Relaxed structures from a DFT study of interstitial O at the Σ11 (113)[1-10] symmetric tilt grain boundary in L12 Al3Sc

They can include metastable forms and reference structures, such as a clean host or a free molecule. Learned potentials proposed many of the starting structures, and made any amorphous part.

A periodic cell (Al132OSc44), relaxed in r2SCAN with the first 24 atoms held:
177
Lattice="11.5587 0 0 -2.8897 9.5839 0 0 0 27.6791" pbc="T T T"
Al 4.335 4.705 0
Al 10.114 4.705 0
Sc 1.445 4.833 0
Sc 7.224 4.833 0
Al 0.033 9.565 0
Al 2.856 9.565 0
Al 5.812 9.565 0
Al 8.636 9.565 0
Al -0.01 2.573 1.354
Al 2.9 2.573 1.354
Al 5.769 2.573 1.354
Al 8.679 2.573 1.354
Al 1.445 7.404 1.386
Al 7.224 7.404 1.386
Sc -1.445 7.397 1.471
Sc 4.335 7.397 1.471
Sc -1.445 7.397 26.208
Sc 4.335 7.397 26.208
Al -0.01 2.573 26.325
Al 2.9 2.573 26.325
Al 5.769 2.573 26.325
Al 8.679 2.573 26.325
Al 1.445 7.404 26.293
Al 7.224 7.404 26.293
Al 0.008 5.19 2.549
Sc 4.335 0.414 2.616
Sc 10.113 0.413 2.615
Al 1.445 0.466 2.557
Al 7.224 0.466 2.557
Al 2.883 5.192 2.553
Al 5.787 5.191 2.554
Al 8.662 5.191 2.55
Sc 1.446 3.049 3.829
Sc 7.225 3.047 3.832
Al 10.115 3.05 3.804
Al 4.335 3.051 3.81
Al 0.004 7.846 3.851
Al 2.888 7.848 3.852
Al 5.782 7.846 3.851
Al 8.666 7.846 3.851
Sc -1.443 5.662 5.032
Al 1.448 5.67 5.045
Sc 4.335 5.664 5.037
Al 7.223 5.67 5.046
Al 0.002 0.877 5.063
Al 2.888 0.879 5.067
Al 5.782 0.878 5.07
Al 8.666 0.876 5.068
Al 0.002 3.495 6.294
Al 2.894 3.497 6.3
Al 5.775 3.495 6.303
Al 8.67 3.494 6.296
Al -1.444 8.278 6.304
Sc 1.45 8.287 6.31
Al 4.335 8.277 6.321
Sc 7.22 8.284 6.307
Sc 1.445 1.316 7.528
Al 4.334 1.326 7.531
Sc 7.225 1.309 7.535
Al 10.114 1.32 7.522
Al -0.007 6.101 7.515
Al 2.886 6.099 7.528
Al 5.785 6.098 7.527
Al 8.675 6.1 7.514
Al 1.441 3.924 8.774
Al 7.228 3.923 8.775
Sc 10.114 3.937 8.781
Sc 4.334 3.957 8.809
Al -0.001 8.73 8.759
Al 2.895 8.706 8.795
Al 5.774 8.704 8.793
Al 8.672 8.727 8.759
Al 0.005 1.758 9.974
Al 2.885 1.768 9.98
Al 5.773 1.774 9.982
Al 8.678 1.764 9.978
Al -1.444 6.546 9.998
Sc 1.391 6.536 9.972
Sc 7.277 6.53 9.972
Al 4.334 6.561 10.07
Sc -1.444 9.189 11.209
Al -0.004 4.402 11.28
Al 2.849 4.4 11.275
Al 5.814 4.404 11.281
Al 8.681 4.406 11.286
Al 1.426 9.137 11.274
Al 7.243 9.127 11.27
Sc 4.335 9.247 11.259
O 4.331 7.202 11.864
Al 1.443 2.193 12.44
Sc 4.331 2.226 12.37
Sc 10.12 2.2 12.365
Al 7.232 2.229 12.455
Al -0.075 7.005 12.468
Al 8.746 7.004 12.468
Al 2.666 7.055 12.562
Al 5.999 7.054 12.559
Al 0.038 0.026 13.832
Al 2.85 0.026 13.829
Sc 1.444 4.747 13.846
Al -1.445 4.877 13.841
Al 5.776 0.071 13.858
Al 8.668 0.07 13.86
Al 4.332 4.811 13.926
Sc 7.224 4.762 13.851
Al 1.438 2.174 15.217
Al 7.22 2.191 15.236
Al -0.008 7.012 15.181
Al 2.909 6.99 15.206
Al 5.756 6.994 15.206
Al 8.674 7.016 15.182
Sc 4.328 2.175 15.331
Sc 10.109 2.196 15.315
Al 0.009 4.395 16.394
Al 2.88 4.384 16.408
Al 5.781 4.387 16.408
Al 8.659 4.402 16.398
Al 1.443 9.118 16.401
Al 7.222 9.122 16.397
Sc 4.332 9.177 16.448
Sc -1.447 9.17 16.451
Al -1.446 6.538 17.648
Al -0.001 1.739 17.693
Al 2.882 1.738 17.7
Al 5.783 1.741 17.703
Al 8.663 1.742 17.698
Sc 1.444 6.537 17.672
Al 4.333 6.535 17.657
Sc 7.221 6.538 17.671
Al 1.442 3.921 18.897
Sc 4.331 3.923 18.893
Al 7.223 3.92 18.897
Sc 10.113 3.927 18.881
Al -0.002 8.707 18.909
Al 2.887 8.711 18.907
Al 5.779 8.713 18.906
Al 8.664 8.71 18.907
Sc 1.443 1.305 20.146
Al -0.005 6.093 20.144
Al 2.889 6.092 20.148
Al 5.776 6.093 20.146
Al 8.67 6.095 20.144
Al 4.333 1.312 20.159
Sc 7.223 1.307 20.151
Al 10.112 1.313 20.153
Al -0.003 3.491 21.376
Al 2.889 3.49 21.38
Al 5.777 3.49 21.379
Al 8.67 3.491 21.377
Al -1.447 8.27 21.366
Sc 1.443 8.277 21.374
Al 4.334 8.269 21.366
Sc 7.222 8.277 21.373
Al 0.002 0.873 22.611
Al 2.886 0.873 22.612
Al 5.781 0.872 22.613
Al 8.666 0.873 22.612
Sc -1.446 5.659 22.639
Al 1.443 5.663 22.629
Sc 4.333 5.658 22.64
Al 7.223 5.664 22.63
Sc 1.443 3.046 23.845
Sc 7.224 3.046 23.845
Al 0.002 7.843 23.826
Al 2.886 7.842 23.828
Al 5.781 7.842 23.827
Al 8.666 7.842 23.827
Al 4.333 3.048 23.872
Al 10.113 3.048 23.871
Sc 4.334 0.41 25.063
Sc 10.114 0.41 25.063
Al 1.445 0.466 25.123
Al 7.224 0.465 25.124
Al 0.007 5.188 25.126
Al 2.88 5.189 25.127
Al 5.787 5.188 25.126
Al 8.66 5.19 25.126

A slab (Al132OSc44), relaxed in r2SCAN with the first 24 atoms held:
177
Lattice="11.5587 0 0 -2.8897 9.5839 0 0 0 39.16" pbc="T T F"
Sc -1.445 7.403 18.724
Sc 4.334 7.403 18.724
Al -0.007 2.579 18.839
Al 2.896 2.579 18.839
Al 5.773 2.579 18.839
Al 8.675 2.579 18.839
Al 1.444 7.412 18.81
Al 7.224 7.412 18.81
Al 4.334 4.71 20.189
Al 10.114 4.71 20.189
Sc 1.444 4.84 20.193
Sc 7.224 4.84 20.193
Al 0.034 9.574 20.193
Al 2.855 9.574 20.193
Al 5.814 9.574 20.193
Al 8.635 9.574 20.193
Al -0.008 2.581 21.546
Al 2.897 2.581 21.546
Al 5.772 2.581 21.546
Al 8.677 2.581 21.546
Al 1.444 7.412 21.581
Al 7.224 7.412 21.581
Sc -1.445 7.401 21.663
Sc 4.334 7.401 21.663
Sc 1.446 4.729 6.497
Sc 7.226 4.729 6.497
Al -1.443 4.984 6.55
Al 4.336 4.984 6.55
Al 0.082 9.556 6.591
Al 2.81 9.557 6.59
Al 5.862 9.556 6.591
Al 8.589 9.557 6.59
Al 1.446 2.105 7.559
Al 7.225 2.105 7.559
Al 0.027 6.992 7.623
Al 2.866 6.992 7.622
Al 5.806 6.992 7.623
Al 8.645 6.992 7.622
Sc 4.336 2.245 7.659
Sc 10.115 2.245 7.659
Al 0 4.364 8.936
Al 2.891 4.365 8.938
Al 5.779 4.364 8.936
Al 8.671 4.365 8.938
Sc -1.444 9.122 8.988
Sc 4.336 9.122 8.988
Al 1.446 9.155 8.992
Al 7.225 9.155 8.992
Al 2.878 1.759 10.15
Al 8.658 1.759 10.15
Al -1.444 6.513 10.123
Al 4.336 6.513 10.123
Al 0.013 1.759 10.151
Al 5.793 1.759 10.151
Sc 1.446 6.52 10.216
Sc 7.225 6.52 10.216
Al 1.446 3.928 11.433
Sc 4.336 3.929 11.42
Al 7.225 3.928 11.433
Sc 10.115 3.929 11.42
Al -0.004 8.706 11.429
Al 2.897 8.706 11.428
Al 5.775 8.705 11.429
Al 8.677 8.706 11.429
Sc 1.446 1.319 12.644
Al 4.335 1.313 12.64
Sc 7.225 1.318 12.644
Al 10.115 1.313 12.64
Al -0.005 6.099 12.666
Al 2.897 6.099 12.666
Al 5.774 6.099 12.666
Al 8.676 6.099 12.666
Al -0.003 3.491 13.894
Al 2.894 3.491 13.894
Al 5.776 3.492 13.894
Al 8.673 3.491 13.894
Al -1.444 8.284 13.896
Sc 1.445 8.287 13.885
Al 4.335 8.284 13.896
Sc 7.225 8.287 13.886
Al 0.002 0.883 15.119
Al 2.887 0.883 15.119
Al 5.781 0.883 15.119
Al 8.667 0.883 15.119
Al 1.445 5.67 15.141
Al 7.225 5.67 15.141
Sc -1.444 5.663 15.163
Sc 4.335 5.663 15.163
Al 0.002 7.85 16.343
Al 2.887 7.85 16.342
Al 5.782 7.85 16.343
Al 8.666 7.85 16.343
Sc 1.445 3.052 16.358
Al 4.335 3.052 16.386
Sc 7.224 3.052 16.358
Al 10.114 3.052 16.385
Sc 4.334 0.418 17.576
Sc 10.113 0.419 17.576
Al 1.445 0.471 17.634
Al 7.224 0.47 17.633
Al 0.01 5.196 17.64
Al 2.88 5.197 17.641
Al 5.789 5.196 17.64
Al 8.659 5.196 17.641
Al 0.01 5.197 22.746
Al 2.88 5.198 22.748
Al 5.789 5.197 22.747
Al 8.659 5.197 22.745
Sc 4.334 0.42 22.806
Sc 10.113 0.419 22.807
Al 1.445 0.47 22.751
Al 7.224 0.47 22.754
Sc 1.447 3.051 24.022
Al 4.336 3.055 24.01
Sc 7.224 3.053 24.022
Al 10.113 3.054 24.004
Al 0.001 7.853 24.049
Al 2.888 7.853 24.05
Al 8.666 7.851 24.048
Al 5.779 7.852 24.051
Sc -1.445 5.668 25.232
Al 1.447 5.674 25.227
Sc 4.338 5.67 25.239
Al 7.225 5.671 25.232
Al 0.005 0.874 25.258
Al 2.888 0.88 25.26
Al 5.784 0.879 25.26
Al 8.665 0.879 25.26
Al 0.006 3.494 26.485
Al 2.892 3.496 26.498
Al 5.783 3.498 26.499
Al 8.663 3.5 26.488
Al -1.447 8.277 26.519
Sc 1.442 8.291 26.508
Al 4.333 8.28 26.523
Sc 7.222 8.282 26.509
Sc 1.444 1.316 27.723
Al 4.331 1.327 27.714
Sc 7.227 1.325 27.724
Al 10.116 1.315 27.715
Al 0.007 6.094 27.715
Al 2.886 6.09 27.721
Al 5.79 6.081 27.742
Al 8.659 6.089 27.729
Sc 10.119 3.911 28.932
Al 1.448 3.911 29.014
Sc 4.348 3.91 28.983
Al 0.006 8.736 28.996
Al 2.873 8.74 28.989
Al 5.788 8.73 28.99
Al 8.649 8.729 29.001
Al 7.234 3.889 29.071
Al 4.317 6.589 30.149
Al 5.767 1.72 30.17
Al 8.689 1.745 30.176
Al 0.007 1.76 30.199
Al 2.868 1.753 30.198
Al -1.449 6.549 30.155
Sc 1.436 6.526 30.16
Sc 7.214 6.494 30.209
Al -0.013 4.388 31.526
Al 2.851 4.387 31.491
Al 8.761 4.396 31.522
Sc -1.45 9.23 31.488
Sc 4.321 9.258 31.47
Al 1.434 9.061 31.622
Al 7.216 9.094 31.566
Al 5.671 4.52 31.661
Al 3.01 6.922 32.544
Sc 4.317 2.143 32.639
Sc 10.116 2.116 32.636
Al 1.419 2.377 32.602
Al -0.099 6.952 32.554
Al 8.756 6.961 32.564
Al 5.676 7.06 32.574
Al 7.315 2.339 32.657
O 5.873 3.357 33.061

A slab (Al132OSc44), relaxed in r2SCAN with the first 24 atoms held:
177
Lattice="11.5587 0 0 -2.8897 9.5839 0 0 0 39.16" pbc="T T F"
Sc -1.445 7.403 18.724
Sc 4.334 7.403 18.724
Al -0.007 2.579 18.839
Al 2.896 2.579 18.839
Al 5.773 2.579 18.839
Al 8.675 2.579 18.839
Al 1.444 7.412 18.81
Al 7.224 7.412 18.81
Al 4.334 4.71 20.189
Al 10.114 4.71 20.189
Sc 1.444 4.84 20.193
Sc 7.224 4.84 20.193
Al 0.034 9.574 20.193
Al 2.855 9.574 20.193
Al 5.814 9.574 20.193
Al 8.635 9.574 20.193
Al -0.008 2.581 21.546
Al 2.897 2.581 21.546
Al 5.772 2.581 21.546
Al 8.677 2.581 21.546
Al 1.444 7.412 21.581
Al 7.224 7.412 21.581
Sc -1.445 7.401 21.663
Sc 4.334 7.401 21.663
O 4.336 0.622 5.993
Sc 1.443 4.736 6.488
Sc 7.227 4.739 6.492
Al -1.448 4.982 6.545
Al 4.339 4.962 6.534
Al -0.102 9.484 6.529
Al 2.992 9.481 6.534
Al 5.836 9.565 6.488
Al 8.614 9.572 6.486
Sc 4.339 2.166 7.554
Al 0.041 6.968 7.641
Al 2.857 6.957 7.643
Al 5.794 6.994 7.615
Al 8.65 7.005 7.611
Al 1.428 2.155 7.664
Al 7.242 2.153 7.659
Sc 10.112 2.244 7.658
Al -0.002 4.365 8.933
Al 2.909 4.352 8.922
Al 5.764 4.357 8.919
Al 8.671 4.371 8.932
Al 7.225 9.147 8.934
Sc -1.427 9.139 8.975
Sc 4.319 9.133 8.973
Al 1.446 9.11 9.052
Al -1.444 6.524 10.128
Al 4.336 6.515 10.125
Al 0.007 1.757 10.154
Al 2.891 1.76 10.157
Al 5.783 1.762 10.155
Al 8.66 1.759 10.151
Sc 1.447 6.504 10.229
Sc 7.224 6.526 10.203
Al 1.449 3.918 11.432
Sc 4.334 3.929 11.423
Al 7.221 3.926 11.424
Sc 10.115 3.93 11.417
Al -0.003 8.703 11.436
Al 2.896 8.704 11.436
Al 5.773 8.71 11.418
Al 8.677 8.71 11.419
Sc 1.443 1.316 12.648
Al 4.336 1.31 12.637
Sc 7.227 1.319 12.647
Al 10.114 1.315 12.646
Al -0.006 6.099 12.669
Al 2.897 6.099 12.669
Al 5.776 6.1 12.659
Al 8.673 6.101 12.66
Al -0.003 3.492 13.894
Al 2.893 3.491 13.894
Al 5.777 3.493 13.893
Al 8.671 3.494 13.892
Al -1.446 8.283 13.894
Sc 1.445 8.287 13.892
Al 4.336 8.284 13.895
Sc 7.224 8.287 13.882
Al 0.001 0.883 15.12
Al 2.886 0.882 15.121
Al 5.783 0.882 15.121
Al 8.666 0.882 15.12
Al 1.445 5.668 15.143
Al 7.225 5.67 15.139
Sc -1.445 5.664 15.162
Sc 4.336 5.663 15.161
Al 0.003 7.848 16.344
Al 2.887 7.848 16.343
Al 5.782 7.85 16.341
Al 8.665 7.849 16.341
Sc 1.445 3.051 16.358
Al 4.335 3.052 16.387
Sc 7.224 3.052 16.357
Al 10.114 3.052 16.384
Sc 4.334 0.417 17.575
Sc 10.113 0.419 17.574
Al 1.445 0.47 17.633
Al 7.224 0.47 17.633
Al 0.01 5.196 17.64
Al 2.88 5.196 17.642
Al 5.789 5.196 17.64
Al 8.659 5.197 17.64
Al 0.009 5.197 22.746
Al 2.879 5.197 22.745
Al 5.789 5.197 22.746
Al 8.659 5.197 22.745
Sc 4.334 0.42 22.807
Sc 10.114 0.42 22.807
Al 1.445 0.469 22.754
Al 7.224 0.47 22.754
Sc 1.445 3.051 24.02
Al 4.335 3.053 24.006
Sc 7.224 3.052 24.02
Al 10.114 3.053 24.006
Al 2.888 7.854 24.05
Al 8.667 7.854 24.05
Al 0.001 7.854 24.05
Al 5.78 7.854 24.05
Sc -1.445 5.668 25.232
Al 1.445 5.673 25.228
Sc 4.334 5.668 25.231
Al 7.224 5.673 25.228
Al 0.004 0.879 25.263
Al 2.886 0.88 25.263
Al 5.783 0.88 25.263
Al 8.665 0.88 25.263
Al 0.005 3.493 26.49
Al 2.885 3.493 26.49
Al 5.784 3.493 26.489
Al 8.664 3.493 26.49
Al -1.445 8.278 26.523
Sc 1.445 8.291 26.511
Al 4.335 8.278 26.522
Sc 7.224 8.291 26.511
Sc 1.445 1.318 27.739
Al 4.334 1.319 27.719
Sc 7.224 1.318 27.739
Al 10.114 1.319 27.719
Al 0.007 6.089 27.718
Al 2.883 6.089 27.717
Al 5.786 6.089 27.718
Al 8.663 6.089 27.717
Sc 4.334 3.908 28.937
Sc 10.113 3.908 28.937
Al 1.445 3.902 29.03
Al 7.224 3.902 29.03
Al 0.012 8.73 29.002
Al 2.877 8.73 29.003
Al 5.791 8.73 29.002
Al 8.656 8.73 29.004
Al 0 1.753 30.218
Al 2.889 1.753 30.219
Al 5.779 1.753 30.217
Al 8.668 1.753 30.219
Al -1.445 6.541 30.157
Sc 1.445 6.509 30.168
Al 4.334 6.541 30.157
Sc 7.224 6.509 30.167
Al -0.025 4.38 31.531
Al 2.914 4.38 31.531
Al 5.755 4.38 31.531
Al 8.693 4.38 31.531
Sc -1.445 9.216 31.492
Sc 4.334 9.216 31.492
Al 1.445 9.074 31.6
Al 7.224 9.074 31.6
Al 1.445 2.37 32.603
Al 7.224 2.37 32.603
Al -0.084 6.944 32.563
Al 2.973 6.943 32.561
Al 5.696 6.944 32.562
Al 8.751 6.943 32.56
Sc 4.334 2.117 32.659
Sc 10.114 2.117 32.659

A slab (Al132OSc44), relaxed in r2SCAN with the first 24 atoms held:
177
Lattice="11.5587 0 0 -2.8897 9.5839 0 0 0 39.16" pbc="T T F"
Sc -1.445 7.403 18.724
Sc 4.334 7.403 18.724
Al -0.007 2.579 18.839
Al 2.896 2.579 18.839
Al 5.773 2.579 18.839
Al 8.675 2.579 18.839
Al 1.444 7.412 18.81
Al 7.224 7.412 18.81
Al 4.334 4.71 20.189
Al 10.114 4.71 20.189
Sc 1.444 4.84 20.193
Sc 7.224 4.84 20.193
Al 0.034 9.574 20.193
Al 2.855 9.574 20.193
Al 5.814 9.574 20.193
Al 8.635 9.574 20.193
Al -0.008 2.581 21.546
Al 2.897 2.581 21.546
Al 5.772 2.581 21.546
Al 8.677 2.581 21.546
Al 1.444 7.412 21.581
Al 7.224 7.412 21.581
Sc -1.445 7.401 21.663
Sc 4.334 7.401 21.663
Sc 1.446 4.728 6.495
Sc 7.226 4.728 6.495
Al -1.443 4.983 6.549
Al 4.337 4.983 6.549
Al 0.083 9.555 6.59
Al 2.81 9.557 6.589
Al 5.862 9.555 6.59
Al 8.589 9.557 6.589
Al 1.446 2.104 7.558
Al 7.225 2.104 7.559
Al 0.027 6.991 7.622
Al 2.866 6.991 7.621
Al 5.806 6.991 7.622
Al 8.645 6.991 7.621
Sc 4.336 2.244 7.658
Sc 10.115 2.244 7.658
Al 0 4.364 8.935
Al 2.891 4.364 8.937
Al 5.78 4.364 8.935
Al 8.671 4.364 8.937
Sc -1.444 9.121 8.987
Sc 4.336 9.121 8.987
Al 1.446 9.154 8.992
Al 7.225 9.154 8.992
Al 2.879 1.758 10.149
Al 8.658 1.758 10.149
Al -1.444 6.513 10.122
Al 4.336 6.513 10.122
Al 0.013 1.759 10.15
Al 5.793 1.759 10.15
Sc 1.446 6.519 10.216
Sc 7.225 6.519 10.216
Al 1.446 3.928 11.432
Sc 4.336 3.928 11.419
Al 7.225 3.928 11.432
Sc 10.115 3.928 11.42
Al -0.004 8.705 11.428
Al 2.897 8.705 11.428
Al 5.775 8.705 11.428
Al 8.677 8.705 11.428
Sc 1.446 1.318 12.644
Al 4.335 1.313 12.64
Sc 7.225 1.318 12.644
Al 10.115 1.313 12.64
Al -0.005 6.099 12.665
Al 2.897 6.099 12.665
Al 5.774 6.098 12.665
Al 8.676 6.099 12.665
Al -0.003 3.491 13.894
Al 2.894 3.491 13.893
Al 5.776 3.491 13.894
Al 8.674 3.491 13.894
Al -1.444 8.283 13.895
Sc 1.445 8.287 13.885
Al 4.335 8.283 13.895
Sc 7.225 8.287 13.885
Al 0.002 0.883 15.119
Al 2.888 0.883 15.119
Al 5.782 0.883 15.119
Al 8.667 0.883 15.119
Al 1.445 5.669 15.14
Al 7.225 5.669 15.14
Sc -1.444 5.663 15.162
Sc 4.335 5.663 15.162
Al 0.003 7.85 16.343
Al 2.887 7.85 16.342
Al 5.782 7.85 16.342
Al 8.666 7.85 16.342
Sc 1.445 3.052 16.358
Al 4.335 3.052 16.385
Sc 7.225 3.052 16.358
Al 10.114 3.052 16.386
Sc 4.334 0.419 17.575
Sc 10.114 0.419 17.575
Al 1.445 0.47 17.634
Al 7.225 0.47 17.633
Al 0.01 5.196 17.64
Al 2.88 5.196 17.641
Al 5.789 5.196 17.64
Al 8.66 5.196 17.64
Al 0.011 5.199 22.747
Al 2.878 5.199 22.748
Al 5.788 5.197 22.746
Al 8.659 5.198 22.746
Sc 4.334 0.42 22.809
Sc 10.114 0.419 22.806
Al 1.446 0.47 22.753
Al 7.223 0.469 22.754
Sc 1.448 3.051 24.022
Al 4.334 3.054 24.009
Sc 7.223 3.051 24.018
Al 10.116 3.054 24.004
Al 5.777 7.853 24.047
Al 8.669 7.854 24.048
Al 0.004 7.855 24.052
Al 2.886 7.854 24.052
Sc -1.443 5.674 25.239
Al 1.444 5.676 25.232
Sc 4.33 5.669 25.235
Al 7.221 5.673 25.224
Al 0.005 0.879 25.26
Al 2.887 0.877 25.265
Al 5.779 0.881 25.263
Al 8.66 0.875 25.257
Al 0.01 3.501 26.48
Al 2.891 3.499 26.501
Al 5.78 3.495 26.495
Al 8.662 3.492 26.48
Al -1.446 8.283 26.533
Sc 1.443 8.295 26.525
Al 4.331 8.28 26.516
Sc 7.222 8.289 26.498
Sc 1.455 1.325 27.719
Al 4.334 1.322 27.736
Sc 7.22 1.316 27.73
Al 10.117 1.316 27.71
Al 0.005 6.105 27.729
Al 2.876 6.086 27.729
Al 5.783 6.089 27.711
Al 8.664 6.097 27.709
Sc 10.109 3.923 28.898
Al 1.437 3.904 29.038
Sc 4.334 3.91 28.986
Al 7.234 3.899 29.014
Al 2.862 8.74 29.011
Al 5.792 8.738 28.98
Al 8.671 8.734 29.018
Al -0.014 8.743 29.073
Al -0.011 1.771 30.117
Sc 7.221 6.491 30.132
Al 4.34 6.585 30.134
Al 2.898 1.724 30.243
Al 5.812 1.763 30.213
Al 8.695 1.755 30.222
Sc 1.456 6.504 30.187
Al -1.457 6.561 30.175
Al 8.74 4.346 31.517
Al -0.081 4.419 31.484
Al 5.867 4.369 31.548
Al 7.152 9.028 31.463
Sc 4.317 9.231 31.478
Al 3.087 4.518 31.629
Al 1.394 9.098 31.638
Sc -1.597 9.443 31.869
Al 1.544 2.613 32.497
Al 5.674 6.939 32.543
Sc 4.45 2.158 32.647
Al 7.319 2.347 32.631
Al 8.698 6.915 32.555
Al -0.142 6.999 32.555
Al 2.956 7.028 32.576
Sc 10.384 1.933 32.694
O 0.667 1.29 33.309
